Relaxed structures from a DFT study of an N vacancy near the interface of Si3N4 on Si(001)

They can include metastable forms and reference structures, such as a clean host or a free molecule. Learned potentials proposed many of the starting structures, and made any amorphous part.

A periodic cell (H36N143Si326, charge -1), relaxed in HSE06:
505
Lattice="11.5491 11.5491 0 -11.5491 11.5491 0 0.5542 0.4135 28.1478" pbc="T T T"
Si -4.995 8.936 0.024
Si 6.542 8.935 0.014
N -4.688 15.077 0.028
N 6.864 15.07 0.041
N -0.142 4.996 0.088
N -5.009 10.623 0.114
N 6.539 10.623 0.111
N -0.145 16.538 0.12
H 0.068 5.978 0.212
H 0.093 17.51 0.269
N -7.513 15.498 0.452
N 4.039 15.478 0.481
N -7.401 11.772 0.563
N 4.149 11.751 0.566
Si -1.842 11.986 0.796
Si 9.699 12 0.799
Si -1.621 4.532 0.972
Si -1.832 8.457 0.952
Si -1.637 16.092 0.986
Si -1.844 20.022 0.957
Si 2.483 3.465 1.129
Si -9.009 11.523 1.224
Si 2.544 11.504 1.234
Si 2.485 14.995 1.153
Si 5.643 15.342 1.221
Si -5.913 15.351 1.204
Si 2.82 7.718 1.355
Si -5.914 11.406 1.401
Si 5.637 11.4 1.404
Si 2.82 19.266 1.355
Si -6.334 7.828 1.557
Si 5.214 7.83 1.556
Si -1.585 2.358 2.22
Si -1.59 13.902 2.218
Si 2.127 5.655 2.351
Si -1.775 6.373 2.365
Si 2.128 17.2 2.357
Si -1.777 17.936 2.373
Si -5.66 5.802 2.515
Si -1.912 10.189 2.48
Si 9.629 10.202 2.485
Si -5.661 17.352 2.511
Si -9.383 9.642 2.58
Si 2.169 9.633 2.593
Si -5.563 13.462 2.568
Si 5.989 13.454 2.578
Si 2.269 13.339 2.711
Si -9.28 13.358 2.696
Si -5.831 9.678 2.93
Si 5.72 9.675 2.933
Si 0.185 6.051 3.702
Si -3.52 13.704 3.725
Si 8.033 13.705 3.73
Si 0.185 17.604 3.706
Si 0.205 2.148 3.788
Si -3.668 6.046 3.774
Si 0.102 9.879 3.774
Si 0.2 13.693 3.79
Si -3.671 17.6 3.777
Si 0.101 21.433 3.77
Si 3.971 5.77 3.892
Si 3.972 17.318 3.895
Si -3.721 9.846 3.954
Si 7.826 9.849 3.961
Si -7.403 13.479 4.054
Si 4.148 13.473 4.064
Si -7.705 9.738 4.223
Si 3.849 9.735 4.231
Si -3.617 4.076 5.123
Si 0.185 4.107 5.115
Si 0.172 7.921 5.147
Si -3.618 15.625 5.12
Si 0.184 15.656 5.114
Si 0.171 19.477 5.147
Si 0.169 0.226 5.198
Si -3.692 7.885 5.246
Si 7.858 7.887 5.25
Si -3.653 11.816 5.231
Si 0.167 11.771 5.2
Si 7.898 11.818 5.237
Si 3.961 7.7 5.327
Si -7.498 15.475 5.306
Si 4.053 15.473 5.309
Si 3.955 19.252 5.322
Si -7.539 11.673 5.499
Si 4.013 11.669 5.508
Si -1.716 4.058 6.525
Si -1.718 15.607 6.521
Si 2.068 4.034 6.57
Si -5.614 7.841 6.608
Si 2.029 7.846 6.618
Si 5.94 7.844 6.615
Si -1.734 7.857 6.559
Si -1.737 11.727 6.607
Si 9.816 11.733 6.61
Si -5.525 15.582 6.568
Si 2.067 15.582 6.568
Si 6.026 15.581 6.571
Si -1.734 19.414 6.562
Si 2.027 19.402 6.619
Si -5.532 11.736 6.694
Si 6.02 11.737 6.701
Si -9.531 11.758 6.695
Si 2.017 11.751 6.696
Si -1.728 2.155 7.931
Si -1.728 5.948 7.947
Si -1.731 13.7 7.923
Si -1.729 17.501 7.942
Si 2.045 2.159 7.997
Si -5.572 5.934 7.971
Si 2.063 5.935 7.969
Si -9.476 9.775 7.985
Si -5.571 9.758 7.989
Si -1.735 9.765 7.959
Si 2.076 9.766 7.983
Si 5.987 9.761 7.997
Si 9.816 9.775 7.964
Si -5.567 13.699 7.99
Si 2.046 13.705 7.993
Si 5.988 13.7 7.996
Si -5.572 17.483 7.971
Si 2.061 17.486 7.964
Si -3.651 5.949 9.327
Si 4.017 5.961 9.299
Si -7.527 9.786 9.32
Si 4.026 9.773 9.318
Si -7.535 13.712 9.308
Si -3.632 13.704 9.323
Si 4.015 13.708 9.304
Si 7.922 13.709 9.336
Si -3.65 17.505 9.323
Si 0.17 17.489 9.344
Si 4.015 17.513 9.293
Si 0.146 2.159 9.367
Si 0.172 5.935 9.35
Si -3.653 9.736 9.351
Si 0.176 9.742 9.361
Si 7.905 9.758 9.366
Si 0.144 13.701 9.355
Si 0.176 21.308 9.367
Si -7.531 11.748 10.615
Si -3.646 11.735 10.605
Si 0.177 11.724 10.63
Si 4.027 11.736 10.602
Si 7.921 11.755 10.64
Si 0.178 0.189 10.651
Si -3.651 4.072 10.74
Si 4.007 4.078 10.699
Si 4.023 7.847 10.718
Si -3.654 15.621 10.723
Si 0.176 15.616 10.746
Si 4.008 15.627 10.688
Si 4.022 19.403 10.708
Si 0.18 4.069 10.764
Si -3.659 7.816 10.759
Si 0.19 7.816 10.765
Si -3.661 19.378 10.754
Si 0.188 19.376 10.755
Si -5.586 11.773 11.922
Si 5.961 11.776 11.93
Si -1.739 11.672 11.97
Si 9.83 11.714 12.023
Si -9.442 11.779 11.991
Si 2.114 11.751 11.961
Si -1.731 4.087 12.124
Si 2.124 4.092 12.125
Si -5.622 7.832 12.106
Si -1.734 7.78 12.137
Si 2.129 7.826 12.146
Si 5.934 7.836 12.111
Si -5.617 15.643 12.051
Si -1.737 15.629 12.101
Si 2.119 15.636 12.102
Si 5.922 15.641 12.053
Si -1.736 19.352 12.124
Si 2.127 19.393 12.133
Si -5.557 9.873 13.28
Si 2.079 9.857 13.342
Si 5.991 9.877 13.288
Si -1.716 13.61 13.268
Si -5.638 13.676 13.308
Si 2.157 13.653 13.349
Si 5.893 13.679 13.318
Si 9.867 13.655 13.35
Si 2.084 21.419 13.347
Si 2.154 2.129 13.403
Si -1.741 9.765 13.365
Si 9.811 9.779 13.38
Si -1.713 5.918 13.644
Si 2.151 5.932 13.646
Si 5.906 5.921 13.571
Si -1.728 17.481 13.603
Si 2.149 17.491 13.608
Si 5.892 17.469 13.57
Si -3.668 13.574 14.521
Si 7.865 13.588 14.534
Si -7.485 10.021 14.577
Si 4.056 10.015 14.575
Si 0.202 13.569 14.601
Si 0.236 2.127 14.737
Si -3.676 9.738 14.685
Si 0.165 9.766 14.727
Si 7.873 9.752 14.697
Si 0.174 21.364 14.74
Si -7.481 13.74 14.791
Si 4.03 13.736 14.789
Si -3.73 5.857 14.934
Si -3.711 17.409 14.933
Si 0.228 17.487 15.001
Si 0.243 5.921 15.074
Si 4.063 5.931 15.129
Si 4.031 17.479 15.121
Si -3.675 11.728 15.916
Si 7.861 11.744 15.931
Si -7.426 8.227 15.987
Si 4.123 8.226 15.989
Si 0.114 11.717 16.023
Si -7.504 11.828 16.127
Si 4.014 11.823 16.126
Si 11.668 11.763 16.065
Si -3.633 15.292 16.068
Si 0.199 15.341 16.099
Si 7.858 15.301 16.084
Si -3.765 7.875 16.163
Si 7.781 7.881 16.172
Si 0.295 7.988 16.294
Si 0.299 19.554 16.258
Si 0.29 3.859 16.358
Si -7.458 15.346 16.563
Si 3.985 15.35 16.564
H -1.96 9.815 17.092
H 9.636 9.842 17.117
Si -1.778 3.186 17.326
Si -1.794 8.33 17.319
Si -1.841 12.22 17.278
Si 9.689 12.263 17.3
Si -1.716 14.686 17.272
Si -1.795 19.903 17.317
Si 2.354 8.661 17.413
Si -5.487 11.706 17.385
Si 6.03 11.718 17.38
Si -9.511 11.804 17.417
Si 2.004 11.767 17.418
Si 2.363 20.254 17.41
Si -5.635 8.534 17.474
Si 5.904 8.549 17.476
Si -5.313 14.769 17.633
Si 6.136 14.768 17.647
Si 1.817 14.847 17.748
Si 2.097 3.341 17.985
N -5.428 10.138 18.17
N 6.105 10.156 18.161
N 2.146 10.232 18.271
N -9.41 10.267 18.276
N -5.23 13.106 18.449
N 2.734 7.4 18.518
N 6.259 13.111 18.457
N -9.803 13.186 18.517
N 1.636 13.18 18.484
N 2.762 19.008 18.562
H 0.217 5.238 18.691
N -5.921 7.389 18.751
N 5.635 7.438 18.777
N -1.964 3.988 18.904
H -5.162 6.734 18.9
H 6.365 6.738 18.862
H -4.666 10.095 18.857
H 6.837 10.123 18.876
N -1.709 15.527 18.862
N -4.82 15.887 18.921
N 1.327 16.069 18.947
H 0.03 18.81 18.9
N 6.537 15.88 18.962
N 4.144 5.114 19.384
Si 4.139 6.838 19.384
Si 1.117 7.293 19.392
N -0.377 9.91 19.41
Si -1.599 11.123 19.388
Si 9.962 11.209 19.421
N 3.962 16.661 19.445
Si 4.159 18.388 19.422
N -0.393 21.493 19.454
Si -1.571 8.624 19.614
Si 1.349 18.939 19.551
Si -1.695 20.308 19.626
Si -0.484 4.467 19.725
Si -3.271 15.608 19.663
Si 8.073 15.628 19.709
Si 1.275 10.091 19.797
Si -0.207 15.768 19.761
Si 1.266 21.756 19.805
Si 0.816 1.476 20.013
Si 0.789 12.883 20.048
Si 2.565 4.697 20.104
N -2.74 10.035 20.092
N 8.796 10.12 20.155
N -0.871 12.405 20.209
N 10.713 12.527 20.179
Si 6.358 13.239 20.22
Si -5.1 13.255 20.206
Si 5.274 15.825 20.206
Si -6.09 15.888 20.166
H 10.077 13.312 20.266
Si 2.427 16.471 20.277
H -1.488 13.184 20.398
N 0.508 3.153 20.46
N 1.591 8.64 20.53
N 1.708 6.139 20.559
N -3.689 14.175 20.611
N 1.646 20.332 20.567
N 5.018 14.222 20.691
N 7.733 14.186 20.661
N -6.391 14.292 20.691
N 0.517 14.448 20.664
N 1.607 11.5 20.8
N -9.967 11.605 20.818
N 1.717 17.923 20.821
H -7.545 10.26 20.87
N -2.278 7.76 20.997
H -5.407 8.712 21.003
H 6.18 8.727 20.954
N -2.224 19.33 20.983
N -3.257 5.068 21.114
H 3.893 9.899 21.059
N -3.12 16.6 21.073
N 4.078 7.127 21.155
N 4.142 18.718 21.198
N -0.716 5.136 21.315
N -0.578 16.597 21.268
Si 2.451 7.533 21.43
N -5.543 12.135 21.494
N 5.97 12.115 21.512
Si 2.575 19.296 21.536
Si -3.182 9.227 21.553
Si 8.37 9.232 21.602
H 6.494 17.243 21.626
H -5.024 17.409 21.611
Si -2.056 6.18 21.716
N 6.641 9.236 21.707
N -4.913 9.26 21.702
N 5.712 16.605 21.683
N -5.727 16.685 21.659
Si -1.927 17.705 21.676
N 3.136 4.356 21.757
N 3.042 15.935 21.822
N -7.552 10.42 21.877
N 3.993 10.377 21.949
Si -0.3 3.554 21.963
Si -0.293 15.018 22.044
Si -3.228 15.147 21.988
Si 8.284 15.142 22
Si -6.636 13.372 22.136
Si 4.284 5.688 22.163
Si -8.885 11.502 22.22
Si 2.648 11.454 22.22
Si 4.859 13.329 22.167
Si 4.245 17.25 22.227
N -1.751 2.793 22.325
Si -5.835 10.595 22.275
Si 5.7 10.572 22.28
N -8.348 13.144 22.335
H 0.022 8.67 22.412
N 3.154 13.106 22.389
N -1.758 14.317 22.383
H 0.056 20.293 22.485
Si 2.53 3.124 22.791
H -0.534 11.555 22.806
H 11.025 11.562 22.796
Si 2.49 14.646 22.84
N -0.277 7.936 23.041
N 2.366 7.995 23.033
N 0.83 3.033 23.114
N -0.236 19.508 23.054
N 2.41 19.629 23.126
N 8.97 9.537 23.236
N -2.591 9.551 23.214
N 0.814 14.587 23.23
N -2.33 6.439 23.442
N -2.26 17.97 23.41
N 8.018 15.34 23.711
N -3.543 15.358 23.698
Si -1.761 8.094 23.816
N 2.064 10.809 23.776
N -9.45 10.853 23.792
N -0.671 11.532 23.814
N 10.89 11.521 23.803
N -6.104 13.587 23.808
N 5.436 13.572 23.818
Si -1.728 19.631 23.824
N 4.219 5.926 23.882
Si 1.074 7.399 23.908
N -3.33 12.494 23.863
N 8.234 12.49 23.852
Si -2.44 13.958 23.9
Si 9.139 13.952 23.858
N 4.196 17.492 23.935
Si 1.108 18.98 23.948
N -5.496 10.826 23.994
N 6.067 10.811 23.992
N 1.347 5.76 24.073
N 1.351 17.339 24.129
H 4.431 7.906 24.199
Si 2.65 9.203 24.205
Si -2.331 11.074 24.169
Si 9.23 11.076 24.178
H 4.419 19.476 24.252
Si 2.665 20.814 24.309
N 3.061 3.519 24.355
Si -4.963 12.432 24.44
Si 6.594 12.421 24.434
N 3.075 15.065 24.378
H 0.604 5.25 24.539
Si -3.169 5.31 24.492
Si -3.153 16.873 24.468
N 4.281 8.809 24.64
H 0.586 16.825 24.55
Si 2.828 5.2 24.719
N -7.254 8.832 24.692
Si 0.469 2.757 24.769
Si 0.794 11.521 24.76
Si 0.432 14.275 24.849
Si 2.816 16.734 24.765
Si 0.798 23.096 24.759
N -4.528 6.259 24.915
N -4.509 17.833 24.879
N -1.235 2.518 25.017
Si 5.485 5.631 24.992
Si -7.093 14.338 25.049
Si 5.468 17.175 25.035
N -1.276 14.059 25.076
Si 4.457 14.325 25.072
N 1.394 8.419 25.275
Si -5.989 9.772 25.277
Si 5.533 9.755 25.254
N 1.402 20.006 25.325
N 1.301 1.495 25.498
N -1.459 8.398 25.54
N 1.293 13.013 25.531
N -1.452 19.95 25.548
N -2.755 10.827 25.849
N -6.328 15.683 25.772
N 5.213 15.673 25.802
N 0.414 4.076 25.867
N 8.805 10.83 25.852
N 0.398 15.61 25.92
N -2.426 4.862 26.013
N -2.43 16.441 26.007
N 0.342 10.699 26.137
N 0.333 22.281 26.138
Si -1.223 3.703 26.221
Si 0.115 9.024 26.228
N 6.572 12.538 26.18
N -4.975 12.554 26.185
N -4.571 8.822 26.283
N 6.977 8.826 26.272
Si -2.732 9.217 26.348
Si 8.811 9.218 26.345
N -7.626 13.271 26.297
N 3.922 13.251 26.311
Si -1.249 15.269 26.252
Si 0.104 20.605 26.25
Si 6.762 7.061 26.428
N 2.81 5.335 26.464
N 5.184 6.512 26.541
Si -4.79 7.053 26.455
N 4.747 10.549 26.511
N -6.792 10.574 26.519
N 2.804 16.867 26.507
N 5.179 18.053 26.587
H 3.993 10.03 26.935
Si 2.306 13.241 26.939
Si -9.244 13.265 26.917
Si 4.435 5.059 27.049
H -7.508 10.031 26.98
Si -3.555 11.924 27.027
Si 7.993 11.925 27.027
Si -6.512 12.178 26.991
Si 5.037 12.152 26.991
Si 1.422 4.562 27.135
Si 4.431 16.594 27.085
Si 1.415 16.093 27.177
H -1.261 3.221 27.604
H -1.326 14.795 27.636
Si -2.961 5.063 27.676
N -3.755 6.565 27.693
Si -2.97 16.631 27.674
N -3.775 18.125 27.686
Si 0.443 11.052 27.813
Si 0.437 22.635 27.816
N 2.068 3.179 27.921
N -2.524 12.853 27.909
N 9.02 12.863 27.904
N 2.069 14.704 27.948
N 0.049 9.23 28.005
N -9.524 11.891 27.984
N 2.029 11.863 27.998
N 0.037 20.815 28.015
H -3.163 7.299 28.067
H 2.991 8.318 28.075
N -2.712 8.989 28.057
N 8.829 8.989 28.054
H -3.797 14.524 28.124
H 7.752 14.515 28.132
H -3.181 18.859 28.058
H 2.992 19.861 28.073
